Relaxed point defects in AlSb (F-43m)

Each is one defect in a periodic cell, named by the atoms that it adds and removes. Nearby atoms may have rearranged, and its site needn't be the most stable one. Unless it was free, the lattice is the bulk crystal's, which may come from another functional.

One Sb vacancy (Al27Sb26, charge -3), relaxed in r2SCAN:
53
Lattice="9.2662 0 -9.2662 0 9.2662 -9.2662 9.2662 9.2662 0" pbc="T T T"
Al 10.932 10.72 -17.089
Sb 13.885 13.994 -16.961
Sb 16.932 17.041 -16.949
Al 9.232 6.238 -15.405
Al 12.25 9.363 -15.403
Al 15.385 12.393 -15.413
Al 6.17 9.326 -15.323
Al 12.259 15.418 -15.344
Sb 10.613 13.716 -14.133
Sb 7.843 10.924 -14.03
Sb 16.946 13.943 -13.859
Sb 13.821 17.021 -13.866
Sb 10.773 7.765 -13.824
Sb 13.867 10.841 -13.845
Al 9.344 15.362 -12.451
Al 9.131 9.325 -12.355
Al 6.212 12.269 -12.395
Al 12.251 12.486 -12.423
Al 9.236 3.131 -12.295
Al 6.102 6.218 -12.303
Al 12.346 6.21 -12.346
Al 3.04 9.289 -12.279
Al 15.449 9.316 -12.34
Sb 10.776 4.73 -10.787
Sb 7.658 7.759 -10.752
Sb 13.888 7.772 -10.788
Sb 10.773 10.849 -10.832
Sb 16.947 10.848 -10.763
Sb 7.7 13.92 -10.846
Sb 13.843 13.9 -10.778
Sb 10.716 16.998 -10.792
Sb 4.553 10.893 -10.74
Al 3.064 6.238 -9.252
Al 15.456 6.214 -9.251
Al 9.236 12.387 -9.267
Al 9.258 0.095 -9.165
Al 6.225 3.227 -9.179
Al 9.144 6.167 -9.188
Al 6.089 9.296 -9.221
Al 12.323 9.333 -9.241
Al 12.226 3.188 -9.136
Sb 10.787 7.741 -7.713
Sb 7.684 10.848 -7.695
Sb 13.909 10.854 -7.695
Sb 10.776 13.939 -7.694
Sb 4.593 7.742 -7.633
Sb 7.928 4.469 -7.547
Al 6.254 6.109 -6.255
Al 9.239 9.276 -6.155
Al 3.082 3.124 -6.149
Sb 4.66 4.656 -4.611
Sb 7.703 7.709 -4.617
Sb 10.776 10.849 -4.599

One Sb vacancy (Al27Sb26, charge -1), relaxed in r2SCAN:
53
Lattice="9.2662 0 -9.2662 0 9.2662 -9.2662 9.2662 9.2662 0" pbc="T T T"
Sb 13.891 13.961 -16.948
Sb 17.012 16.929 -16.933
Al 6.261 9.3 -15.428
Al 15.339 12.28 -15.429
Sb 13.687 10.622 -14.119
Sb 7.901 10.949 -14.081
Sb 10.739 7.688 -13.961
Sb 16.938 13.762 -13.852
Sb 10.858 13.966 -13.914
Sb 13.964 17.078 -13.843
Al 12.38 12.286 -12.468
Al 12.357 6.218 -12.379
Al 9.246 9.305 -12.441
Al 15.447 9.327 -12.357
Al 15.451 15.407 -12.361
Al 9.266 3.034 -12.25
Al 3.113 9.299 -12.278
Sb 7.663 7.815 -10.875
Sb 10.814 10.808 -10.854
Sb 13.962 13.763 -10.869
Sb 10.778 4.704 -10.788
Sb 13.907 7.746 -10.819
Sb 7.725 13.889 -10.814
Sb 10.875 16.926 -10.791
Sb 17.205 10.649 -10.6
Sb 4.453 10.95 -10.637
Al 6.289 3.032 -9.27
Al 9.218 6.298 -9.316
Al 6.099 9.31 -9.295
Al 12.362 9.294 -9.272
Al 9.268 12.328 -9.277
Al 12.419 15.308 -9.337
Al 11.968 3.217 -8.855
Al 0.478 9.122 -8.795
Sb 7.742 4.708 -7.755
Sb 4.582 7.691 -7.8
Sb 10.815 7.762 -7.722
Sb 7.693 10.808 -7.73
Sb 13.937 10.811 -7.72
Sb 10.814 13.863 -7.727
Al 2.513 9.145 -6.763
Al 9.668 3.219 -6.557
Al 6.155 6.221 -6.172
Al 9.268 9.295 -6.174
Al 12.364 12.336 -6.174
Al 12.41 6.29 -6.132
Al 9.203 15.309 -6.127
Sb 4.628 4.644 -4.639
Sb 7.721 7.748 -4.628
Sb 10.82 10.812 -4.598
Al 6.171 3.09 -3.096
Al 9.262 6.192 -3.081
Al 6.189 6.191 -0.013

One Sb vacancy (Al27Sb26, charge -2, atomic moments summing to 0.4 μB), relaxed in r2SCAN:
53
Lattice="9.2662 0 -9.2662 0 9.2662 -9.2662 9.2662 9.2662 0" pbc="T T T"
Al 10.944 10.665 -17.126
Sb 16.939 17.046 -16.961
Sb 13.877 13.971 -16.947
Al 9.233 6.244 -15.412
Al 12.3 9.379 -15.387
Al 15.399 12.387 -15.409
Al 12.254 15.406 -15.347
Sb 10.61 13.708 -14.105
Sb 7.767 10.904 -13.95
Sb 16.955 13.946 -13.868
Sb 13.837 17.009 -13.878
Sb 10.779 7.777 -13.844
Sb 13.879 10.858 -13.827
Al 12.263 12.494 -12.402
Al 9.333 15.365 -12.443
Al 9.231 3.123 -12.31
Al 6.121 6.218 -12.312
Al 12.332 6.223 -12.336
Al 9.193 9.33 -12.335
Al 15.44 9.299 -12.342
Sb 10.77 4.704 -10.785
Sb 7.684 7.748 -10.762
Sb 13.874 7.771 -10.781
Sb 4.57 10.854 -10.758
Sb 10.79 10.867 -10.807
Sb 16.925 10.856 -10.784
Sb 7.701 13.943 -10.814
Sb 13.848 13.927 -10.777
Sb 10.721 16.999 -10.798
Al 9.232 12.391 -9.252
Al 9.229 0.098 -9.219
Al 6.206 3.223 -9.193
Al 12.282 3.175 -9.187
Al 3.059 6.245 -9.247
Al 9.172 6.156 -9.183
Al 15.432 6.221 -9.24
Al 6.119 9.284 -9.223
Al 12.319 9.325 -9.232
Sb 10.788 7.732 -7.702
Sb 7.688 10.842 -7.691
Sb 13.892 10.868 -7.704
Sb 10.775 13.947 -7.693
Sb 7.895 4.469 -7.554
Sb 4.598 7.747 -7.641
Al 6.247 6.115 -6.237
Al 9.236 9.27 -6.153
Al 6.155 0.061 -6.108
Al 3.068 3.127 -6.148
Sb 4.628 4.677 -4.613
Sb 7.702 7.707 -4.612
Sb 10.773 10.843 -4.605
Al 6.181 3.088 -3.096
Al 3.038 0.012 -3.04

One Sb vacancy (Al27Sb26, charge -4, atomic moments summing to 0.3 μB), loosely relaxed in r2SCAN:
53
Lattice="9.2662 0 -9.2662 0 9.2662 -9.2662 9.2662 9.2662 0" pbc="T T T"
Al 15.496 15.506 -18.514
Al 9.448 9.548 -18.239
Sb 13.906 13.96 -17.024
Sb 16.986 17.086 -16.961
Al 10.57 11.28 -16.674
Al 12.093 9.51 -15.585
Al 9.225 6.238 -15.406
Al 15.376 12.374 -15.429
Al 12.285 15.349 -15.382
Al 6.175 9.296 -15.316
Sb 10.617 13.645 -14.178
Sb 7.769 10.913 -13.953
Sb 10.784 7.803 -13.883
Sb 13.853 10.786 -13.904
Sb 16.953 13.911 -13.875
Sb 13.816 16.973 -13.879
Al 12.281 12.435 -12.457
Al 12.339 6.236 -12.383
Al 9.133 9.298 -12.362
Al 15.476 9.332 -12.361
Al 9.399 15.361 -12.448
Al 9.24 3.114 -12.291
Al 3.046 9.254 -12.276
Al 6.166 12.284 -12.344
Al 15.381 15.45 -12.314
Sb 10.825 4.7 -10.808
Sb 7.676 7.717 -10.753
Sb 13.91 7.771 -10.81
Sb 10.781 10.829 -10.838
Sb 7.721 13.931 -10.849
Sb 13.842 13.875 -10.789
Sb 17.002 10.805 -10.738
Sb 4.532 10.87 -10.723
Sb 10.701 17.043 -10.742
Al 3.073 6.244 -9.271
Al 9.244 12.377 -9.274
Al 6.242 3.186 -9.209
Al 9.177 6.111 -9.211
Al 6.091 9.264 -9.235
Al 12.335 9.308 -9.25
Al 12.164 3.08 -9.083
Sb 10.8 7.703 -7.723
Sb 7.693 10.824 -7.71
Sb 13.917 10.833 -7.697
Sb 10.782 13.938 -7.701
Sb 7.924 4.442 -7.555
Sb 4.556 7.773 -7.636
Al 6.242 6.126 -6.284
Al 3.086 3.114 -6.158
Al 9.252 9.253 -6.166
Sb 4.659 4.665 -4.626
Sb 7.722 7.688 -4.622
Sb 10.789 10.828 -4.605

One Al vacancy (Al26Sb27, charge -3), relaxed in r2SCAN:
53
Lattice="9.2662 0 -9.2662 0 9.2662 -9.2662 9.2662 9.2662 0" pbc="T T T"
Al 12.265 12.266 -18.457
Al 15.494 15.505 -18.419
Sb 10.583 10.619 -17.221
Sb 17.101 17.14 -17.099
Sb 13.877 13.868 -17.021
Al 12.253 9.375 -15.549
Al 9.346 12.266 -15.536
Al 18.421 15.501 -15.498
Al 15.481 18.445 -15.484
Al 15.413 12.353 -15.424
Al 12.358 15.404 -15.438
Sb 10.8 7.731 -13.946
Sb 7.708 10.823 -13.929
Sb 13.891 10.754 -13.908
Sb 10.776 13.869 -13.919
Sb 17.01 13.87 -13.891
Sb 13.897 16.976 -13.903
Al 9.259 9.269 -12.384
Al 12.374 12.354 -12.386
Al 15.435 15.405 -12.366
Al 12.345 6.22 -12.345
Al 15.533 9.384 -12.262
Al 18.45 12.277 -12.276
Al 6.198 12.377 -12.339
Al 9.383 15.507 -12.298
Al 12.321 18.445 -12.314
Sb 10.818 4.613 -10.824
Sb 7.717 7.714 -10.818
Sb 13.942 7.735 -10.801
Sb 4.61 10.825 -10.825
Sb 10.809 10.815 -10.816
Sb 13.911 13.869 -10.79
Sb 7.731 13.96 -10.801
Sb 10.708 17.139 -10.691
Sb 17.194 10.644 -10.601
Al 12.309 15.498 -9.375
Al 9.265 6.147 -9.267
Al 6.153 9.269 -9.273
Al 12.378 9.272 -9.262
Al 15.522 12.277 -9.344
Al 9.266 12.384 -9.266
Sb 7.711 4.613 -7.712
Sb 4.594 7.73 -7.73
Sb 10.811 7.718 -7.72
Sb 7.719 10.815 -7.72
Sb 13.924 10.823 -7.709
Sb 10.805 13.954 -7.728
Al 6.193 6.22 -6.182
Al 12.341 12.374 -6.188
Al 9.272 9.272 -6.149
Sb 4.635 4.662 -4.631
Sb 7.734 7.736 -4.583
Sb 10.825 10.822 -4.602

One Al vacancy (Al26Sb27, charge -2, atomic moments summing to 0.5 μB), relaxed in r2SCAN:
53
Lattice="9.2662 0 -9.2662 0 9.2662 -9.2662 9.2662 9.2662 0" pbc="T T T"
Al 15.455 15.473 -18.482
Al 12.249 12.277 -18.448
Sb 10.574 10.597 -17.226
Sb 17.055 17.041 -17.053
Sb 13.869 13.874 -17.009
Al 12.256 9.386 -15.543
Al 9.357 12.278 -15.549
Al 18.481 15.471 -15.456
Al 15.484 18.529 -15.484
Al 15.412 12.358 -15.424
Al 12.352 15.429 -15.447
Sb 10.817 7.74 -13.932
Sb 7.735 10.838 -13.923
Sb 13.892 10.763 -13.907
Sb 10.792 13.875 -13.928
Sb 16.994 13.877 -13.883
Sb 13.894 16.999 -13.906
Al 9.265 9.268 -12.376
Al 12.375 12.357 -12.386
Al 15.438 15.434 -12.36
Al 12.346 6.21 -12.344
Al 3.052 9.264 -12.315
Al 15.53 9.392 -12.267
Al 18.438 12.289 -12.264
Al 9.322 15.473 -12.34
Sb 10.814 4.612 -10.822
Sb 7.723 7.723 -10.81
Sb 13.931 7.745 -10.818
Sb 4.613 10.838 -10.797
Sb 10.814 10.82 -10.818
Sb 7.723 13.93 -10.809
Sb 13.917 13.877 -10.803
Sb 10.753 17.04 -10.741
Sb 17.202 10.621 -10.595
Al 15.535 12.289 -9.356
Al 9.265 6.148 -9.268
Al 6.16 9.268 -9.266
Al 12.373 9.271 -9.267
Al 9.268 12.373 -9.265
Al 12.347 15.47 -9.31
Sb 7.714 4.612 -7.715
Sb 4.606 7.741 -7.711
Sb 10.804 7.727 -7.727
Sb 7.716 10.821 -7.716
Sb 13.921 10.838 -7.735
Sb 10.814 13.926 -7.717
Al 3.088 3.099 -6.176
Al 6.193 6.21 -6.183
Al 9.266 9.271 -6.157
Sb 4.636 4.659 -4.63
Sb 7.717 7.744 -4.597
Sb 10.797 10.838 -4.609
Al 6.185 3.101 -3.083

One interstitial Sb atom (Al27Sb28, charge +1), relaxed in r2SCAN:
55
Lattice="9.2662 0 -9.2662 0 9.2662 -9.2662 9.2662 9.2662 0" pbc="T T T"
Al 15.385 15.368 -18.479
Sb 16.868 16.801 -16.872
Sb 13.928 13.924 -16.801
Sb 10.297 10.567 -16.624
Al 6.173 9.228 -15.386
Al 12.289 9.258 -15.408
Al 12.317 15.491 -15.353
Al 15.477 12.306 -15.346
Al 18.518 15.358 -15.349
Sb 7.834 10.748 -13.925
Sb 13.819 10.812 -13.885
Sb 10.823 7.647 -13.844
Sb 17.001 13.831 -13.77
Sb 10.788 13.958 -13.816
Sb 13.904 16.986 -13.812
Al 6.415 12.427 -12.512
Al 15.32 9.227 -12.351
Al 6.175 6.147 -12.296
Al 9.318 9.226 -12.302
Al 3.101 9.305 -12.281
Al 12.32 12.361 -12.31
Al 9.25 2.97 -12.218
Sb 4.997 10.809 -11.058
Sb 10.808 4.719 -10.802
Sb 7.753 7.688 -10.781
Sb 16.818 10.737 -10.764
Sb 10.811 10.803 -10.761
Sb 7.744 13.927 -10.762
Sb 13.854 13.91 -10.767
Sb 13.867 7.676 -10.743
Sb 10.786 17.024 -10.709
Al 3.793 12.679 -9.606
Al 6.246 9.276 -9.252
Al 3.058 6.172 -9.208
Al 9.267 6.199 -9.169
Al 18.243 9.102 -9.174
Al 12.341 9.254 -9.217
Al 15.358 12.336 -9.225
Al 9.277 12.359 -9.23
Sb 4.578 7.818 -7.754
Sb 7.636 4.676 -7.734
Sb 10.799 7.743 -7.65
Sb 7.735 10.825 -7.682
Sb 13.889 10.77 -7.658
Sb 10.811 13.882 -7.663
Al 6.131 6.271 -6.212
Al 3.087 3.062 -6.141
Al 9.157 3.269 -6.087
Al 9.246 9.281 -6.117
Sb 4.697 4.621 -4.681
Sb 7.673 7.747 -4.603
Sb 10.812 10.805 -4.582
Al 3.195 6.142 -3.121
Al 9.234 6.248 -3.032
Sb 1.82 1.866 -0.703

One interstitial Sb atom (Al27Sb28, charge +3), relaxed in r2SCAN:
55
Lattice="9.2662 0 -9.2662 0 9.2662 -9.2662 9.2662 9.2662 0" pbc="T T T"
Sb 10.786 10.81 -16.991
Sb 13.887 13.904 -17.042
Sb 16.988 17.006 -16.99
Al 9.284 6.229 -15.475
Al 12.29 9.242 -15.477
Sb 10.8 7.725 -13.872
Sb 13.884 10.75 -13.886
Sb 7.703 10.831 -13.878
Sb 10.731 13.904 -13.883
Sb 13.868 13.9 -13.868
Sb 17.038 13.902 -13.89
Sb 13.888 17.057 -13.888
Al 12.353 6.18 -12.353
Al 9.258 9.287 -12.384
Al 9.287 3.054 -12.298
Al 15.477 9.244 -12.291
Al 6.291 6.297 -12.225
Al 12.229 12.248 -12.224
Sb 10.802 4.665 -10.804
Sb 13.873 7.726 -10.802
Sb 4.633 10.832 -10.808
Sb 16.989 10.812 -10.787
Sb 7.7 13.903 -10.811
Sb 10.789 17.008 -10.787
Sb 7.776 7.816 -10.732
Sb 10.725 10.758 -10.718
Sb 13.883 13.904 -10.725
Al 9.254 0.005 -9.256
Al 12.295 3.055 -9.287
Al 9.259 6.16 -9.254
Al 12.389 9.285 -9.252
Al 6.219 3.053 -9.22
Al 3.029 6.235 -9.216
Al 6.125 9.29 -9.249
Al 9.252 12.414 -9.248
Sb 10.734 7.818 -7.771
Sb 7.778 10.766 -7.773
Sb 7.709 4.669 -7.705
Sb 4.635 7.731 -7.701
Sb 13.882 10.831 -7.698
Sb 10.812 13.901 -7.693
Al 12.231 6.297 -6.287
Al 6.267 12.261 -6.27
Al 6.216 0.034 -6.212
Al 3.093 3.111 -6.151
Al 9.224 3.052 -6.216
Al 6.159 6.183 -6.154
Al 9.253 9.289 -6.121
Sb 4.625 4.651 -4.62
Sb 7.704 7.732 -4.63
Sb 10.812 10.831 -4.629
Al 6.157 3.111 -3.089
Al 3.034 0.035 -3.03
Al 9.221 6.235 -3.03
Al 6.209 6.228 -0.021

One interstitial Sb atom (Al27Sb28, charge -1), relaxed in r2SCAN:
55
Lattice="9.2662 0 -9.2662 0 9.2662 -9.2662 9.2662 9.2662 0" pbc="T T T"
Sb 10.891 10.853 -16.994
Sb 13.942 13.907 -16.995
Sb 16.935 16.985 -16.941
Al 9.297 12.31 -15.479
Al 12.37 15.404 -15.422
Sb 10.831 7.695 -13.952
Sb 14.005 16.994 -14.009
Sb 7.751 10.795 -13.926
Sb 13.93 10.778 -13.928
Sb 10.788 13.81 -13.94
Sb 17.005 13.91 -13.945
Al 9.288 9.231 -12.392
Al 6.194 12.311 -12.381
Al 12.384 12.319 -12.381
Al 15.432 15.41 -12.378
Al 9.34 15.442 -12.33
Sb 11.852 16.47 -11.852
Sb 16.992 10.854 -10.893
Sb 7.727 13.81 -10.887
Sb 10.839 4.659 -10.837
Sb 7.729 7.699 -10.847
Sb 13.946 7.694 -10.829
Sb 10.84 10.757 -10.84
Sb 4.688 10.858 -10.781
Sb 13.951 13.816 -10.796
Sb 9.835 16.468 -9.821
Al 9.277 6.176 -9.276
Al 6.198 9.236 -9.285
Al 12.39 9.231 -9.285
Al 9.294 12.318 -9.299
Al 15.484 12.314 -9.301
Al 6.244 15.399 -9.303
Al 12.348 15.443 -9.342
Al 9.148 0.252 -9.151
Sb 4.642 7.684 -7.771
Sb 13.926 10.799 -7.757
Sb 7.749 4.597 -7.747
Sb 10.847 7.697 -7.726
Sb 7.752 10.781 -7.747
Sb 10.888 13.815 -7.74
Al 9.307 15.404 -6.255
Al 6.206 0.038 -6.213
Al 6.209 6.15 -6.202
Al 3.125 9.235 -6.216
Al 9.29 9.235 -6.192
Al 6.208 12.328 -6.203
Al 12.378 12.309 -6.201
Sb 4.662 4.595 -4.667
Sb 10.788 10.856 -4.681
Sb 7.776 7.684 -4.633
Al 3.267 0.255 -3.256
Al 0.019 3.141 -3.125
Al 3.133 6.172 -3.135
Al 6.214 9.231 -3.121
Al 3.125 3.14 -0.015

One interstitial Sb atom (Al27Sb28, charge -3), relaxed in r2SCAN:
55
Lattice="9.2662 0 -9.2662 0 9.2662 -9.2662 9.2662 9.2662 0" pbc="T T T"
Sb 13.967 13.927 -17.187
Sb 10.839 10.838 -16.964
Sb 16.994 17.009 -16.995
Al 12.445 15.389 -15.365
Sb 17.169 13.917 -13.964
Sb 10.79 7.736 -13.898
Sb 13.911 10.51 -13.882
Sb 7.736 10.83 -13.897
Sb 13.875 13.754 -13.917
Sb 13.896 17.208 -13.904
Sb 10.618 13.939 -13.825
Al 15.332 15.366 -12.455
Al 12.375 12.311 -12.366
Al 12.345 6.202 -12.339
Al 9.235 9.24 -12.338
Sb 7.655 7.655 -10.88
Sb 10.798 4.638 -10.799
Sb 13.895 7.739 -10.781
Sb 4.644 10.826 -10.8
Sb 10.792 10.779 -10.801
Sb 16.972 10.829 -10.826
Sb 7.742 13.892 -10.79
Sb 10.804 17.011 -10.813
Sb 13.842 13.91 -10.613
Al 9.274 0.039 -9.262
Al 9.261 6.222 -9.273
Al 6.204 9.242 -9.295
Al 9.267 12.337 -9.265
Al 6.166 3.101 -9.234
Al 3.06 6.182 -9.207
Al 12.335 9.248 -9.241
Sb 7.739 4.637 -7.732
Sb 4.635 7.736 -7.749
Sb 10.859 7.669 -7.674
Sb 7.737 10.781 -7.732
Sb 13.891 10.829 -7.728
Sb 10.798 13.894 -7.738
Al 6.188 0.072 -6.189
Al 3.093 3.119 -6.176
Al 9.252 3.115 -6.155
Al 0.066 6.181 -6.204
Al 6.194 6.203 -6.192
Al 3.078 9.199 -6.19
Al 9.297 9.248 -6.194
Al 6.152 12.306 -6.156
Sb 4.642 4.668 -4.627
Sb 7.744 7.745 -4.641
Sb 10.803 10.837 -4.64
Al 3.079 0.076 -3.084
Al 0.022 3.108 -3.106
Al 6.187 3.11 -3.083
Al 9.184 6.191 -3.063
Al 6.2 9.185 -3.065
Al 6.206 6.183 -0.073
Al 3.109 3.109 -0.027

One interstitial Sb atom (Al27Sb28, charge -2, atomic moments summing to 0.4 μB), relaxed in r2SCAN:
55
Lattice="9.2662 0 -9.2662 0 9.2662 -9.2662 9.2662 9.2662 0" pbc="T T T"
Sb 13.955 13.924 -17.146
Sb 10.839 10.824 -16.962
Sb 16.988 17.016 -16.987
Al 12.443 15.457 -15.375
Sb 17.114 13.91 -13.951
Sb 10.781 7.712 -13.891
Sb 13.91 10.52 -13.887
Sb 7.745 10.841 -13.89
Sb 13.874 13.832 -13.923
Sb 13.896 17.262 -13.906
Sb 10.672 13.93 -13.839
Al 15.33 15.432 -12.451
Al 12.383 12.259 -12.368
Al 12.344 6.185 -12.339
Al 9.238 9.243 -12.342
Sb 7.671 7.668 -10.865
Sb 10.797 4.629 -10.801
Sb 13.889 7.718 -10.776
Sb 4.645 10.835 -10.792
Sb 10.787 10.776 -10.794
Sb 16.969 10.815 -10.827
Sb 7.74 13.9 -10.795
Sb 10.813 17.018 -10.809
Sb 13.852 13.906 -10.662
Al 9.273 0.031 -9.259
Al 9.261 6.207 -9.273
Al 6.196 9.244 -9.296
Al 9.269 12.34 -9.265
Al 6.173 3.096 -9.248
Al 3.057 6.178 -9.224
Al 12.341 9.252 -9.242
Sb 4.645 7.715 -7.753
Sb 7.74 4.631 -7.729
Sb 10.841 7.685 -7.69
Sb 7.742 10.776 -7.744
Sb 13.888 10.84 -7.739
Sb 10.801 13.9 -7.731
Al 6.197 0.104 -6.197
Al 3.089 3.111 -6.177
Al 9.267 3.105 -6.16
Al 0.037 6.176 -6.208
Al 6.195 6.186 -6.189
Al 3.07 9.17 -6.196
Al 9.292 9.252 -6.189
Al 6.15 12.258 -6.163
Sb 4.639 4.657 -4.629
Sb 7.757 7.716 -4.642
Sb 10.791 10.844 -4.642
Al 3.069 0.103 -3.074
Al 0.005 3.099 -3.1
Al 6.187 3.108 -3.08
Al 9.222 6.185 -3.051
Al 6.207 9.159 -3.06
Al 6.216 6.184 -0.05
Al 3.101 3.1 -0.014

Sb in place of one Al atom (Al63Sb65, charge +2), relaxed in r2SCAN:
128
Lattice="-12.3549 0 12.3549 0 12.3549 12.3549 -12.3549 12.3549 0" pbc="T T T"
Al -3.14 3.139 0.045
Al -6.184 6.181 0.012
Al -9.225 9.223 0.065
Al -3.125 0.047 3.126
Al -0.047 3.139 3.141
Al -9.251 6.153 3.103
Al -3.1 6.176 3.097
Al -12.288 9.222 3.132
Al -6.163 9.241 3.102
Al -9.208 12.29 3.148
Sb -4.634 4.621 4.631
Sb -7.718 7.707 4.637
Sb -10.802 10.804 4.668
Sb -13.895 13.896 4.655
Al -6.177 0.004 6.177
Al -9.257 3.088 6.167
Al -3.099 3.089 6.187
Al -12.34 6.181 6.172
Al -6.178 6.159 6.177
Al -0.014 6.181 6.183
Al -9.25 9.241 6.194
Al -3.105 9.241 6.161
Al -15.438 9.274 6.186
Al -6.178 12.334 6.177
Al -12.351 12.354 6.203
Al -9.269 15.446 6.195
Sb -7.723 4.621 7.722
Sb -10.812 7.718 7.731
Sb -4.639 7.707 7.716
Sb -13.897 10.81 7.731
Sb -7.725 10.808 7.727
Sb -16.986 13.89 7.725
Sb -10.806 13.901 7.731
Sb -13.897 16.978 7.721
Al -9.229 0.047 9.229
Al -12.307 3.139 9.214
Al -0.064 9.221 9.223
Al -3.147 12.29 9.207
Al -6.169 3.088 9.258
Al -15.444 6.197 9.266
Al -9.256 6.175 9.258
Al -3.105 6.153 9.251
Al -6.192 9.241 9.252
Al -18.524 9.274 9.272
Al -12.35 9.268 9.271
Al -9.27 12.347 9.27
Al -15.439 12.356 9.271
Al -12.359 15.436 9.271
Al -6.195 15.445 9.268
Al -9.274 18.525 9.274
Sb -10.813 4.651 10.815
Sb -13.901 7.731 10.81
Sb -7.729 7.718 10.813
Sb -16.98 10.811 10.813
Sb -10.813 10.812 10.813
Sb -4.664 10.804 10.804
Sb -20.057 13.895 10.817
Sb -13.897 13.896 10.813
Sb -7.731 13.9 10.806
Sb -16.99 16.978 10.814
Sb -10.81 16.978 10.809
Sb -13.905 20.043 10.806
Al -9.215 3.138 12.311
Al -6.172 6.181 12.343
Al -3.13 9.222 12.292
Sb -12.355 0.035 12.354
Al -12.355 6.201 12.355
Al -15.44 9.269 12.359
Al -9.271 9.267 12.35
Al -18.508 12.354 12.359
Al -12.355 12.353 12.355
Al -6.202 12.352 12.351
Al -15.44 15.437 12.351
Al -9.271 15.436 12.358
Al -12.355 18.506 12.354
Sb -13.896 4.652 13.895
Sb -16.982 7.718 13.895
Sb -10.809 7.73 13.901
Sb -20.045 10.804 13.907
Sb -13.897 10.812 13.897
Sb -7.73 10.809 13.897
Sb -16.979 13.901 13.904
Sb -10.813 13.895 13.897
Sb -4.652 13.894 13.892
Sb -20.063 17.004 13.917
Sb -13.9 16.978 13.9
Sb -7.722 16.977 13.895
Sb -10.806 20.042 13.904
Sb -16.988 20.078 13.91
Sb -23.045 14.002 14.024
Sb -13.982 23.064 13.987
Al -9.266 6.196 15.445
Al -12.361 9.267 15.439
Al -6.186 9.273 15.439
Al -15.44 12.347 15.439
Al -9.271 12.354 15.438
Al -18.515 15.446 15.442
Al -12.352 15.436 15.438
Al -15.436 18.525 15.436
Al -6.186 15.442 15.451
Sb -13.899 7.717 16.98
Sb -16.986 10.807 16.983
Sb -10.813 10.808 16.979
Sb -20.065 13.921 17
Sb -13.904 13.9 16.979
Sb -7.725 13.889 16.984
Sb -23.148 17.004 17.002
Sb -16.987 17.001 16.987
Sb -10.814 16.977 16.987
Sb -20.073 20.086 16.992
Sb -13.909 20.078 16.988
Sb -16.989 23.157 16.99
Al -9.271 9.273 18.524
Al -12.358 12.353 18.506
Al -15.441 15.445 18.514
Al -18.532 18.54 18.533
Sb -13.907 10.804 20.043
Sb -17.001 13.921 20.063
Sb -10.816 13.895 20.055
Sb -20.078 17.001 20.078
Sb -13.917 17.004 20.062
Sb -23.155 20.078 20.076
Sb -16.991 20.087 20.073
Sb -20.075 23.157 20.074
Sb -14.022 14.005 23.04
Sb -17.003 17.005 23.147
Sb -23.08 23.065 23.08
Sb -20.078 20.08 23.155
